Relaxed structures: Zn2CrAl3O8

In Zn2CrAl3O8, every Zn atom was replaced by Ni, Cd or Hg. Each began in the structure of Zn2CrAl3O8, and the atoms and the lattice relaxed within its symmetry.

Zn2CrAl3O8 (R-3m), spin-polarized, relaxed in PBEsol (VASP):
{"group": "R-3m", "cell": {"a": 5.737, "c": 14.239}, "sites": [["Al", "9d", 0, 0.5, 0.5], ["Cr", "3a", 0, 0, 0], ["O", "6c", 0, 0, 0.2362], ["O", "18h", 0.0326, 0.5163, 0.7578], ["Zn", "6c", 0, 0, 0.3737]]}

Ni2CrAl3O8 (R-3m), spin-polarized, relaxed in PBEsol (VASP):
{"group": "R-3m", "cell": {"a": 5.689, "c": 14.306}, "sites": [["Al", "9d", 0, 0.5, 0.5], ["Cr", "3a", 0, 0, 0], ["Ni", "6c", 0, 0, 0.3716], ["O", "6c", 0, 0, 0.2351], ["O", "18h", 0.0302, 0.5151, 0.7576]]}

Cd2CrAl3O8 (R-3m), spin-polarized, relaxed in PBEsol (VASP):
{"group": "R-3m", "cell": {"a": 5.913, "c": 14.868}, "sites": [["Al", "9d", 0, 0.5, 0.5], ["Cd", "6c", 0, 0, 0.3718], ["Cr", "3a", 0, 0, 0], ["O", "6c", 0, 0, 0.2297], ["O", "18h", 0.0495, 0.5247, 0.7601]]}

Hg2CrAl3O8 (R-3m), spin-polarized, relaxed in PBEsol (VASP):
{"group": "R-3m", "cell": {"a": 5.949, "c": 15.08}, "sites": [["Al", "9d", 0, 0.5, 0.5], ["Cr", "3a", 0, 0, 0], ["Hg", "6c", 0, 0, 0.3691], ["O", "6c", 0, 0, 0.2271], ["O", "18h", 0.0541, 0.527, 0.7609]]}

Cd2CrAl3O8 (R-3m), held on the lattice of Zn2CrAl3O8, spin-polarized, relaxed in r2SCAN (VASP):
{"group": "R-3m", "cell": {"a": 5.731, "c": 14.263}, "sites": [["Al", "9d", 0, 0.5, 0.5], ["Cd", "6c", 0, 0, 0.3721], ["Cr", "3a", 0, 0, 0], ["O", "6c", 0, 0, 0.23], ["O", "18h", 0.0468, 0.5234, 0.761]]}

Cd2CrAl3O8 (R-3m), held on the lattice of Zn2CrAl3O8, spin-polarized, relaxed in PBEsol (VASP):
{"group": "R-3m", "cell": {"a": 5.737, "c": 14.239}, "sites": [["Al", "9d", 0, 0.5, 0.5], ["Cd", "6c", 0, 0, 0.3726], ["Cr", "3a", 0, 0, 0], ["O", "6c", 0, 0, 0.2303], ["O", "18h", 0.0474, 0.5237, 0.7603]]}
